Relaxed structures from a DFT study of interstitial H in amorphous In-Ga-Zn oxide (In:Ga:Zn = 3:1:1)

They can include metastable forms and reference structures, such as a clean host or a free molecule. Learned potentials proposed many of the starting structures, and made any amorphous part.

A periodic cell (Ga14HIn42O98Zn14, charge -1), relaxed in r2SCAN:
169
Lattice="12.9744 0 0 0 12.9744 0 0 0 12.9744" pbc="T T T"
O 9.133 6.688 0.047
Ga 10.869 7.468 0.011
Ga 12.024 4.244 0.059
O 3.016 7.851 0.089
O 1.583 0.742 0.15
O 10.091 4.135 0.314
O 8.071 1.561 0.52
In 3.267 1.925 0.461
In 1.136 6.91 0.467
O 4.611 0.388 0.551
O 5.081 3.207 0.627
O 12.078 2.547 1.004
In 10.586 11.55 1.008
In 10.028 2.093 1.119
O 0.395 5.034 1.059
In 0.871 12.019 1.164
O 5.867 7.474 1.309
Zn 5.024 5.119 1.383
O 12.396 10.382 1.355
O 2.459 10.739 1.36
In 6.283 9.621 1.489
In 6.957 2.914 1.605
O 7.016 5.036 1.627
Zn 9.056 5.28 1.658
O 11.696 7.272 1.653
Zn 3.793 7.582 1.889
O 9.357 10.392 2.184
O 6.731 11.622 2.235
O 10.212 0.235 2.289
O 3.481 5.683 2.323
O 2.792 2.251 2.445
O 1.404 7.698 2.436
In 5.245 12.965 2.409
Zn 12.262 5.651 2.607
O 8.868 3.126 2.674
In 12.695 8.897 2.696
O 4.361 9.282 2.685
Zn 6.934 6.842 2.915
O 8.933 6.673 3.026
O 5.919 1.814 3.1
Ga 3.029 10.493 3.141
O 0.422 12.796 3.131
In 2.421 4.107 3.187
O 7.065 8.942 3.34
In 8.537 12.051 3.257
O 3.537 12.323 3.407
In 9.177 8.863 3.649
Zn 11.581 0.484 3.667
In 2.054 0.915 3.907
O 11.097 4.759 3.864
O 0.784 5.181 3.914
O 1.286 10.082 3.913
Zn 1.639 6.861 4.182
O 11.287 8.665 4.186
Zn 5.235 8.709 4.413
Ga 5.144 2.464 4.609
O 4.086 3.978 4.637
O 5.973 6.766 4.631
O 8.404 0.595 4.676
In 9.081 2.584 4.691
O 1.376 2.724 4.784
O 11.195 1.992 4.876
In 9.749 5.991 4.859
O 3.303 7.501 4.944
O 8.96 10.681 4.867
Ga 0.319 11.407 4.887
O 11.549 11.94 4.913
In 12.524 3.778 5.038
O 3.791 10.277 5.144
O 3.82 1.348 5.269
Zn 4.186 12.348 5.373
O 8.93 7.826 5.544
O 8.52 4.45 5.64
In 4.315 5.818 5.596
O 1.605 12.523 5.606
O 6.548 2.566 5.786
In 2.125 9.104 5.833
Zn 7.34 10.553 5.821
O 6.033 12.002 5.824
O 0.734 7.449 5.963
In 11.782 8.321 6.151
O 6.181 9.082 6.321
In 7.174 7.243 6.411
O 0.272 10.132 6.374
In 10.224 11.375 6.431
In 7.333 0.603 6.535
In 2.731 2.844 6.457
O 11.056 6.374 6.506
Ga 7.037 4.092 6.715
O 2.533 4.995 6.771
In 11.302 1.518 7.01
O 9.143 1.884 7.049
O 12.3 3.392 7.042
O 5.883 5.582 7.039
In 4.776 10.339 7.184
O 8.317 11.706 7.286
Ga 2.012 12.711 7.396
Zn 1.051 6.222 7.452
O 3.801 12.222 7.464
O 1.637 1.5 7.636
O 10.834 9.639 7.556
O 3.102 9.249 7.652
O 11.49 12.516 7.777
O 4.272 3.389 7.853
O 8.076 6.625 8.229
O 6.318 0.861 8.412
In 10.156 6.278 8.352
In 12.698 10.545 8.394
O 7.164 3.668 8.49
Ga 3.235 4.865 8.595
O 12.625 5.814 8.772
O 2.509 6.668 8.8
O 1.41 11.69 8.815
O 11.204 2.005 9.103
Ga 5.397 2.466 9.063
In 8.986 2.553 9.098
In 12.298 3.793 9.142
Ga 2.406 8.494 9.127
O 5.771 10.69 9.068
O 0.584 8.762 9.277
In 7.691 11.774 9.256
O 1.719 3.856 9.404
In 6.575 5.638 9.409
Zn 10.089 9.386 9.412
In 4.755 12.636 9.359
Zn 2.031 1.886 9.508
O 10.153 4.494 9.492
O 9.067 0.275 9.724
O 3.86 1.449 9.731
O 10.681 7.634 9.835
O 4.49 5.194 9.934
In 11.16 0.085 10.021
O 11.481 10.906 10.134
O 8.406 9.988 10.168
In 12.711 7.104 10.402
O 0.635 0.721 10.469
O 3.512 8.847 10.568
Ga 1.75 12.2 10.62
O 5.95 2.89 10.748
O 5.937 7.456 10.656
H 8.497 2.615 10.832
In 5.93 9.484 10.833
O 3.544 11.88 10.929
O 6.601 12.492 10.983
Ga 1.603 4.276 11.23
O 7.592 5.344 11.189
In 3.811 6.829 11.23
O 12.873 3.516 11.43
In 9.58 5.141 11.469
O 1.652 6.088 11.451
In 8.373 0.626 11.712
O 1.279 10.821 11.742
O 10.593 1.237 11.843
Ga 4.888 3.879 11.768
O 11.537 5.908 11.938
O 3.011 3.408 11.971
Ga 8.808 10.002 12.016
In 12.317 10.177 11.986
O 12.848 8.156 12.242
Zn 5.125 12.209 12.19
In 12.704 1.385 12.331
O 10.434 9.242 12.45
O 4.994 5.611 12.462
In 3.01 9.896 12.458
O 9.086 11.731 12.51
In 6.962 6.81 12.58
O 7.353 9.072 12.584
O 5.072 10.277 12.656
O 12.171 12.278 12.765

A periodic cell (Ga14HIn42O98Zn14, charge -1), relaxed in HSE06:
169
Lattice="12.9744 0 0 0 12.9744 0 0 0 12.9744" pbc="T T T"
Ga 12.016 4.248 0.022
Ga 10.86 7.472 0.023
O 9.118 6.712 0.069
O 3.029 7.877 0.123
O 1.548 0.764 0.211
O 10.095 4.156 0.302
In 1.157 6.919 0.437
O 8.119 1.627 0.462
In 3.258 1.872 0.507
O 4.585 0.334 0.639
O 5.111 3.133 0.596
O 12.071 2.548 0.944
O 0.357 5.068 1.015
In 10.048 2.117 1.13
In 10.619 11.555 1.059
In 0.847 12.037 1.18
O 5.898 7.478 1.33
O 2.426 10.755 1.277
Zn 5.061 5.117 1.367
O 12.403 10.379 1.387
In 6.28 9.651 1.512
In 6.982 2.885 1.625
Zn 9.019 5.321 1.649
O 6.998 4.982 1.684
O 11.604 7.257 1.684
Zn 3.834 7.562 1.891
O 6.785 11.654 2.169
O 10.245 0.258 2.277
O 3.51 5.652 2.319
O 9.402 10.417 2.251
O 1.303 7.673 2.422
O 2.82 2.21 2.483
In 5.261 12.91 2.496
Zn 12.273 5.629 2.591
O 8.903 3.121 2.656
In 12.607 8.859 2.69
O 4.329 9.296 2.693
Zn 6.923 6.894 2.972
Ga 2.963 10.48 3.015
O 5.926 1.789 3.08
O 8.9 6.688 3.052
In 2.482 4.069 3.206
O 0.462 12.767 3.167
In 8.528 12.056 3.293
O 7.034 9.012 3.367
O 3.548 12.23 3.45
Zn 11.591 0.447 3.684
In 9.135 8.888 3.702
O 11.138 4.782 3.919
O 0.821 5.102 3.87
O 1.339 10.062 3.931
In 2.101 0.866 3.956
Zn 1.576 6.827 4.156
O 11.241 8.665 4.209
Zn 5.215 8.795 4.456
Ga 5.156 2.409 4.606
In 9.197 2.607 4.645
O 4.128 3.947 4.622
O 8.616 0.616 4.681
O 5.914 6.896 4.655
O 1.417 2.678 4.808
O 11.275 1.995 4.871
In 9.76 6.014 4.864
O 3.231 7.449 4.926
O 8.908 10.685 4.905
Ga 0.335 11.383 4.899
O 11.562 11.905 4.921
In 12.58 3.752 5.033
O 3.847 1.297 5.286
O 3.924 10.178 5.333
Zn 4.284 12.23 5.421
O 6.199 12.237 5.379
In 4.31 5.807 5.543
O 8.593 4.418 5.588
O 8.864 7.795 5.552
O 1.624 12.48 5.634
O 6.582 2.553 5.734
In 2.114 9.056 5.802
Zn 7.232 10.647 5.833
O 0.655 7.431 5.903
In 11.745 8.344 6.168
O 0.264 10.099 6.366
In 10.182 11.401 6.413
In 7.395 0.657 6.462
In 2.762 2.836 6.457
In 7.134 7.252 6.474
O 6.25 9.136 6.521
Ga 7.094 4.087 6.624
O 10.994 6.426 6.553
O 2.513 4.984 6.723
O 5.906 5.509 6.895
In 11.323 1.529 6.998
O 9.197 1.883 7.049
O 12.37 3.372 7.044
O 8.264 11.758 7.274
Zn 0.905 6.17 7.374
In 4.668 10.112 7.399
Ga 2.093 12.668 7.394
O 10.797 9.683 7.548
O 3.884 12.114 7.485
O 1.804 1.454 7.681
O 2.933 9.155 7.691
O 11.471 12.524 7.751
O 4.233 3.414 7.868
O 7.993 6.495 8.252
O 6.321 0.846 8.361
O 7.217 3.583 8.371
In 10.076 6.235 8.375
In 12.67 10.573 8.363
Ga 3.166 4.946 8.55
O 12.51 5.781 8.784
O 2.217 6.628 8.753
O 1.407 11.677 8.788
Ga 5.414 2.469 8.967
O 11.228 1.995 9.082
In 9.013 2.533 9.08
O 5.774 10.688 9.133
In 12.303 3.773 9.157
Ga 2.215 8.41 9.162
In 7.678 11.813 9.237
O 0.417 8.778 9.299
O 1.743 3.856 9.419
Zn 10.075 9.396 9.411
In 4.785 12.635 9.366
Zn 2.16 1.911 9.539
O 10.114 4.453 9.522
In 6.545 5.38 9.452
O 9.075 0.258 9.716
O 4.461 5.568 9.693
O 4.005 1.474 9.82
O 10.583 7.619 9.829
In 11.152 0.076 9.98
O 11.479 10.928 10.126
O 8.392 10.043 10.218
In 12.613 7.095 10.388
O 0.735 0.748 10.48
O 5.896 3.365 10.5
O 3.335 8.809 10.547
Ga 1.755 12.178 10.585
H 8.384 2.547 10.776
O 5.911 7.598 10.864
In 6.101 9.584 10.924
O 3.551 11.901 10.914
O 6.616 12.517 11.003
Ga 1.618 4.287 11.235
O 7.618 5.449 11.197
In 3.86 6.897 11.254
O 12.88 3.532 11.409
In 9.57 5.162 11.479
O 1.695 6.081 11.477
In 8.446 0.608 11.714
O 1.277 10.81 11.697
O 10.644 1.213 11.762
Ga 4.841 3.836 11.843
O 11.503 5.927 11.921
O 2.996 3.343 11.978
In 12.333 10.177 11.973
Ga 8.865 10.05 12.058
O 12.833 8.141 12.239
Zn 5.117 12.235 12.216
In 12.717 1.372 12.298
O 4.959 5.578 12.437
O 10.466 9.249 12.445
In 3.015 9.891 12.399
In 6.976 6.882 12.583
O 9.146 11.763 12.552
O 7.42 9.163 12.685
O 5.07 10.294 12.662
O 12.185 12.262 12.781

A periodic cell (Ga14In42O98Zn14), relaxed in r2SCAN:
168
Lattice="12.9744 0 0 0 12.9744 0 0 0 12.9744" pbc="T T T"
O 9.15 6.729 0.046
Ga 10.9 7.495 0.02
O 1.586 0.744 0.133
Ga 12.033 4.242 0.053
O 3.022 7.823 0.092
O 10.102 4.162 0.317
O 4.629 0.404 0.538
O 8.085 1.671 0.466
In 3.27 1.928 0.457
In 1.133 6.904 0.471
O 5.104 3.205 0.626
O 12.074 2.536 0.98
In 10.606 11.527 1.039
In 10.03 2.12 1.142
O 0.405 5.022 1.054
In 0.883 12.019 1.147
O 5.88 7.474 1.301
O 12.412 10.374 1.347
Zn 5.039 5.128 1.371
O 2.461 10.728 1.365
In 6.276 9.612 1.488
In 6.958 2.933 1.649
O 7.031 5.047 1.648
Zn 9.067 5.311 1.646
O 11.726 7.272 1.656
Zn 3.781 7.574 1.903
O 9.364 10.376 2.201
O 6.73 11.62 2.199
O 10.199 0.234 2.277
O 3.509 5.671 2.338
O 2.801 2.239 2.444
O 1.428 7.692 2.441
In 5.236 12.956 2.399
Zn 12.282 5.643 2.605
O 8.874 3.112 2.696
In 12.718 8.897 2.702
O 4.362 9.266 2.695
Zn 6.937 6.836 2.919
O 8.945 6.675 3.033
O 5.915 1.8 3.104
Ga 3.029 10.478 3.145
O 0.43 12.78 3.117
In 2.452 4.095 3.2
O 7.066 8.938 3.347
In 8.524 12.023 3.254
O 3.539 12.308 3.41
Zn 11.596 0.469 3.629
In 9.184 8.847 3.662
In 2.055 0.904 3.905
O 11.117 4.753 3.857
O 0.809 5.174 3.909
O 1.288 10.072 3.925
Zn 1.661 6.851 4.188
O 11.303 8.684 4.191
Zn 5.243 8.69 4.42
O 8.353 0.582 4.628
Ga 5.153 2.443 4.62
In 9.121 2.545 4.699
O 4.106 3.962 4.659
O 5.997 6.746 4.654
O 11.25 1.984 4.835
O 1.403 2.718 4.794
In 9.755 5.963 4.857
O 8.959 10.669 4.884
Ga 0.313 11.392 4.894
O 11.556 11.976 4.945
In 12.552 3.782 5.028
O 3.319 7.485 4.965
O 3.789 10.258 5.152
O 3.83 1.324 5.274
Zn 4.186 12.325 5.371
In 4.338 5.804 5.611
O 8.956 7.807 5.554
O 1.576 12.534 5.609
O 8.542 4.419 5.651
O 6.544 2.537 5.815
In 2.124 9.089 5.845
Zn 7.35 10.519 5.844
O 6.027 11.951 5.845
O 0.743 7.428 5.981
In 11.785 8.294 6.15
O 6.195 9.052 6.344
In 7.201 7.221 6.424
O 0.27 10.124 6.384
In 10.226 11.352 6.436
In 7.319 0.569 6.493
In 2.757 2.822 6.467
O 11.071 6.338 6.502
Ga 7.055 4.068 6.715
O 2.568 4.973 6.796
In 11.41 1.459 6.94
O 9.22 1.819 6.918
O 12.336 3.367 7.033
O 5.913 5.544 7.069
In 4.779 10.312 7.181
O 8.337 11.732 7.314
O 3.772 12.195 7.447
Ga 1.987 12.694 7.395
Zn 1.065 6.2 7.467
O 10.836 9.614 7.559
O 1.659 1.491 7.66
O 3.105 9.227 7.664
O 11.464 12.5 7.805
O 4.308 3.344 7.883
O 8.113 6.591 8.236
O 6.303 0.795 8.404
In 10.191 6.223 8.354
In 12.685 10.533 8.408
O 7.275 3.615 8.492
Ga 3.267 4.84 8.607
O 12.601 5.783 8.78
O 2.509 6.642 8.828
O 1.395 11.682 8.824
In 9.089 2.574 8.897
O 11.22 1.988 9.043
Ga 5.421 2.41 9.093
In 12.364 3.747 9.139
Ga 2.407 8.474 9.137
O 5.76 10.699 9.07
In 7.646 11.879 9.249
O 0.581 8.75 9.289
In 4.688 12.596 9.33
O 1.738 3.841 9.411
In 6.605 5.632 9.414
Zn 10.052 9.345 9.383
Zn 2.071 1.874 9.53
O 10.121 4.411 9.529
O 8.928 0.564 9.752
O 3.897 1.437 9.8
O 10.662 7.598 9.843
O 4.53 5.167 9.933
In 11.086 0.102 10.013
O 8.444 10.092 10.137
O 11.457 10.941 10.135
In 12.719 7.093 10.407
O 0.642 0.736 10.464
O 5.955 7.453 10.64
O 3.515 8.828 10.578
Ga 1.725 12.198 10.631
O 6.057 2.874 10.744
In 5.9 9.488 10.829
O 3.52 11.857 10.921
O 6.61 12.442 11.038
Ga 1.628 4.265 11.241
O 7.617 5.324 11.198
In 3.824 6.805 11.231
O 12.888 3.511 11.421
In 9.609 5.22 11.482
O 1.658 6.077 11.455
In 8.324 0.534 11.807
O 10.543 1.266 11.792
Ga 4.954 3.85 11.768
O 1.267 10.827 11.766
O 3.059 3.4 11.947
O 11.563 5.915 11.942
Ga 8.81 10 11.986
In 12.304 10.19 11.973
O 12.845 8.163 12.242
Zn 5.071 12.187 12.187
In 12.693 1.377 12.314
O 5.032 5.596 12.448
O 10.435 9.253 12.444
O 7.346 9.084 12.546
In 2.99 9.864 12.47
O 9.115 11.711 12.532
In 6.969 6.824 12.568
O 5.049 10.261 12.661
O 12.153 12.298 12.772

A periodic cell (Ga14HIn42O98Zn14, charge +1), relaxed in r2SCAN:
169
Lattice="12.9744 0 0 0 12.9744 0 0 0 12.9744" pbc="T T T"
Ga 11.993 4.229 0.032
O 2.983 7.816 0.109
O 1.613 0.765 0.268
In 1.086 6.853 0.487
O 4.669 0.424 0.562
O 8.017 1.551 0.65
In 3.342 1.979 0.578
O 10.113 4.22 0.574
O 11.899 2.405 0.682
O 5.157 3.241 0.654
In 10.432 11.725 0.798
O 0.331 4.969 1.091
O 12.346 10.675 1.124
In 0.983 12.067 1.249
In 9.918 2.198 1.321
O 5.841 7.455 1.276
Zn 5.032 5.17 1.367
O 2.46 10.692 1.414
O 11.712 7.314 1.545
In 6.268 9.608 1.47
Zn 9.03 5.439 1.634
O 7.009 5.056 1.742
In 6.947 2.945 1.79
Zn 3.781 7.59 1.911
O 9.484 10.457 2.179
O 10.247 0.273 2.267
O 3.449 5.685 2.288
O 6.757 11.58 2.283
O 1.328 7.761 2.387
In 5.289 12.939 2.426
O 2.776 2.297 2.507
In 12.652 9.049 2.509
Zn 12.224 5.696 2.607
O 4.381 9.273 2.719
O 8.8 3.06 2.894
Zn 6.932 6.838 2.911
O 8.962 6.719 3.05
O 0.438 12.844 3.147
O 5.859 1.798 3.171
Ga 3.054 10.489 3.208
In 2.433 4.151 3.261
O 7.108 8.904 3.285
In 8.585 12.032 3.277
O 3.55 12.335 3.405
In 9.216 8.877 3.615
Zn 11.582 0.458 3.692
O 11.104 4.723 3.837
O 1.247 10.104 3.844
O 0.767 5.209 3.938
In 2.074 0.934 3.96
Zn 1.607 6.917 4.106
O 11.342 8.73 4.071
Zn 5.301 8.7 4.403
Ga 5.167 2.466 4.708
O 4.097 3.993 4.72
O 6.024 6.756 4.668
O 8.436 0.516 4.758
O 1.39 2.762 4.831
In 9.761 5.94 4.845
O 11.241 1.96 4.931
In 9.101 2.52 4.874
O 3.311 7.48 4.878
O 8.967 10.648 4.89
Ga 0.335 11.376 4.902
O 11.577 11.94 4.956
In 12.504 3.77 5.059
O 3.751 10.304 5.16
O 3.831 1.339 5.314
Zn 4.201 12.353 5.394
O 9.049 7.815 5.546
In 4.353 5.859 5.646
O 1.611 12.509 5.61
O 6.638 2.57 5.813
O 8.606 4.45 5.782
In 2.162 9.05 5.841
O 0.747 7.42 5.933
Zn 7.377 10.569 5.885
O 6.022 11.97 5.939
In 11.769 8.276 6.029
O 6.207 9.076 6.277
In 7.256 7.268 6.396
O 0.343 10.082 6.35
In 10.235 11.341 6.446
In 2.751 2.878 6.463
O 11.168 6.288 6.454
In 7.37 0.56 6.61
Ga 7.079 4.098 6.771
O 2.608 5.09 6.901
In 11.423 1.44 7.069
O 9.25 1.828 7.091
O 12.365 3.338 7.093
O 5.946 5.598 7.102
In 4.819 10.331 7.197
Zn 0.926 6.043 7.267
O 8.354 11.696 7.388
Ga 2.007 12.659 7.396
O 10.88 9.565 7.475
O 3.799 12.201 7.524
O 1.691 1.465 7.609
O 3.254 9.053 7.612
O 4.357 3.318 7.757
O 11.473 12.444 7.829
O 8.158 6.693 8.221
In 10.215 6.231 8.289
O 6.333 0.964 8.42
In 12.765 10.336 8.365
O 7.27 3.646 8.562
Ga 3.426 4.786 8.662
O 12.801 5.727 8.778
O 1.381 11.609 8.789
In 9.17 2.544 9.115
Ga 5.616 2.671 9.069
Ga 2.584 8.38 9.132
O 5.827 10.68 9.072
O 11.347 1.857 9.243
In 12.32 3.748 9.189
O 3.14 6.587 9.244
O 0.759 8.581 9.201
Zn 10.088 9.274 9.323
In 4.873 12.674 9.309
Zn 2.002 1.934 9.424
O 1.88 3.871 9.417
O 10.239 4.467 9.397
In 6.653 5.76 9.381
In 7.787 11.739 9.405
O 3.914 1.576 9.749
O 10.814 7.585 9.722
O 9.006 0.383 9.899
O 4.884 4.588 9.901
O 11.508 10.69 10.037
In 11.047 12.82 10.006
O 8.466 9.905 10.115
In 12.758 7.029 10.392
O 0.901 0.754 10.459
Ga 1.798 12.126 10.548
O 5.862 7.424 10.6
O 3.526 8.96 10.634
H 4.021 1.687 10.704
In 5.776 9.47 10.824
O 3.589 11.985 10.835
O 6.058 2.469 10.949
O 6.462 12.538 10.941
O 9.113 2.728 11.192
Ga 1.721 4.209 11.246
O 7.517 5.299 11.199
In 3.775 6.832 11.288
O 12.96 3.483 11.398
In 9.473 4.8 11.512
O 1.648 6 11.53
In 7.711 1.184 11.613
Ga 5.085 3.835 11.762
O 3.141 3.257 11.907
O 11.461 5.806 11.883
In 12.285 10.131 11.922
O 1.231 10.956 11.857
Ga 8.788 9.953 11.973
O 11.675 12.631 12.092
In 12.914 1.393 12.192
O 12.912 8.143 12.174
Zn 5.034 12.157 12.222
O 4.972 5.583 12.417
O 10.419 9.17 12.395
O 8.94 11.715 12.375
In 6.947 6.839 12.525
O 7.28 9.064 12.508
In 2.927 9.847 12.527
O 4.997 10.267 12.696
Ga 10.796 7.38 12.894
O 9.068 6.654 12.956

A periodic cell (Ga14HIn42O98Zn14, charge +1), relaxed in HSE06:
169
Lattice="12.9744 0 0 0 12.9744 0 0 0 12.9744" pbc="T T T"
Ga 11.97 4.238 0.013
O 9.022 6.663 0.017
O 2.98 7.811 0.125
O 1.578 0.774 0.304
In 1.075 6.864 0.475
O 4.625 0.399 0.573
O 8.023 1.583 0.614
In 3.326 1.969 0.584
O 11.871 2.414 0.645
O 5.156 3.217 0.643
O 10.091 4.223 0.555
In 10.436 11.72 0.813
O 0.288 5 1.065
O 12.346 10.678 1.117
In 9.915 2.194 1.31
O 5.87 7.458 1.259
In 0.983 12.067 1.269
Zn 5.043 5.141 1.353
O 2.45 10.694 1.42
O 11.667 7.336 1.54
In 6.27 9.61 1.46
Zn 8.99 5.429 1.639
In 6.944 2.923 1.792
O 6.987 5.018 1.808
Zn 3.826 7.566 1.899
O 9.52 10.461 2.221
O 10.25 0.271 2.262
O 3.473 5.669 2.296
O 6.763 11.585 2.281
O 1.248 7.736 2.387
In 5.284 12.924 2.417
O 2.771 2.295 2.509
In 12.611 9.047 2.51
Zn 12.229 5.709 2.606
O 4.381 9.268 2.707
O 8.806 3.025 2.884
Zn 6.938 6.843 2.919
O 8.962 6.71 3.068
O 5.854 1.779 3.16
Ga 3.05 10.476 3.209
O 0.456 12.849 3.154
In 2.464 4.143 3.272
O 7.115 8.918 3.264
In 8.586 12.016 3.291
O 3.567 12.317 3.417
In 9.208 8.875 3.639
Zn 11.586 0.435 3.7
O 1.248 10.096 3.843
O 11.131 4.755 3.876
O 0.792 5.17 3.928
In 2.088 0.929 3.966
Zn 1.579 6.905 4.105
O 11.334 8.718 4.091
Zn 5.316 8.737 4.401
Ga 5.175 2.451 4.701
O 4.115 3.984 4.719
O 5.994 6.795 4.664
O 8.439 0.512 4.759
O 1.408 2.745 4.846
O 11.236 1.954 4.931
In 9.106 2.509 4.86
In 9.757 5.94 4.861
O 3.276 7.45 4.887
O 8.97 10.651 4.912
Ga 0.36 11.363 4.916
In 12.521 3.743 5.045
O 11.603 11.92 4.966
O 3.766 10.27 5.162
O 3.84 1.333 5.308
Zn 4.208 12.337 5.401
O 9.005 7.799 5.541
In 4.35 5.853 5.627
O 1.633 12.504 5.612
O 6.636 2.557 5.809
O 8.601 4.431 5.755
O 0.738 7.413 5.948
In 2.179 9.025 5.851
Zn 7.395 10.581 5.937
In 11.783 8.274 6.039
O 6.029 11.972 5.961
O 6.216 9.089 6.301
In 7.224 7.27 6.387
O 0.387 10.077 6.363
In 10.25 11.352 6.449
In 2.772 2.87 6.465
O 11.121 6.328 6.487
In 7.376 0.56 6.61
Ga 7.081 4.09 6.755
O 2.627 5.08 6.906
In 11.398 1.462 7.073
O 9.243 1.842 7.092
O 12.359 3.338 7.082
O 5.943 5.583 7.061
In 4.819 10.319 7.212
Zn 0.951 6.042 7.287
O 8.372 11.717 7.405
Ga 2.019 12.66 7.396
O 10.918 9.59 7.459
O 3.803 12.176 7.531
O 1.734 1.464 7.613
O 3.259 9.047 7.625
O 4.361 3.314 7.762
O 11.448 12.481 7.824
O 8.11 6.691 8.21
In 10.151 6.248 8.293
O 6.339 0.961 8.415
In 12.801 10.32 8.368
O 7.266 3.65 8.545
Ga 3.429 4.78 8.665
O 12.849 5.713 8.814
O 1.37 11.633 8.791
In 9.169 2.558 9.099
Ga 5.624 2.67 9.057
Ga 2.59 8.367 9.143
O 5.831 10.678 9.089
O 11.341 1.874 9.243
In 12.296 3.763 9.174
O 0.768 8.568 9.19
O 3.148 6.584 9.257
Zn 10.129 9.305 9.315
In 4.883 12.675 9.295
Zn 2.029 1.936 9.429
O 1.904 3.867 9.428
O 10.232 4.483 9.378
In 6.629 5.762 9.375
In 7.792 11.752 9.416
O 3.942 1.571 9.747
O 10.819 7.595 9.678
O 9.01 0.388 9.912
O 4.888 4.596 9.896
O 11.554 10.704 10.031
In 11.043 12.826 9.997
O 8.514 9.943 10.1
In 12.734 7.041 10.386
O 0.943 0.769 10.489
O 5.838 7.436 10.601
Ga 1.806 12.126 10.552
H 4.061 1.676 10.695
O 3.508 8.951 10.654
In 5.726 9.473 10.828
O 3.599 11.993 10.808
O 6.055 2.491 10.937
O 6.469 12.564 10.938
O 9.079 2.757 11.152
Ga 1.711 4.208 11.244
O 7.548 5.369 11.164
In 3.762 6.822 11.302
O 12.949 3.495 11.39
In 9.46 4.8 11.505
In 7.697 1.221 11.589
O 1.668 5.99 11.55
Ga 5.055 3.826 11.761
O 3.126 3.251 11.922
O 11.416 5.83 11.876
In 12.297 10.124 11.921
O 1.243 10.95 11.854
Ga 8.797 9.949 11.955
O 12.96 8.155 12.144
O 11.666 12.651 12.07
In 12.91 1.394 12.19
Zn 5.027 12.165 12.206
O 4.983 5.577 12.407
O 10.428 9.148 12.361
O 8.958 11.688 12.407
In 6.939 6.874 12.491
O 7.267 9.088 12.476
In 2.914 9.833 12.55
O 4.98 10.271 12.696
Ga 10.741 7.372 12.912
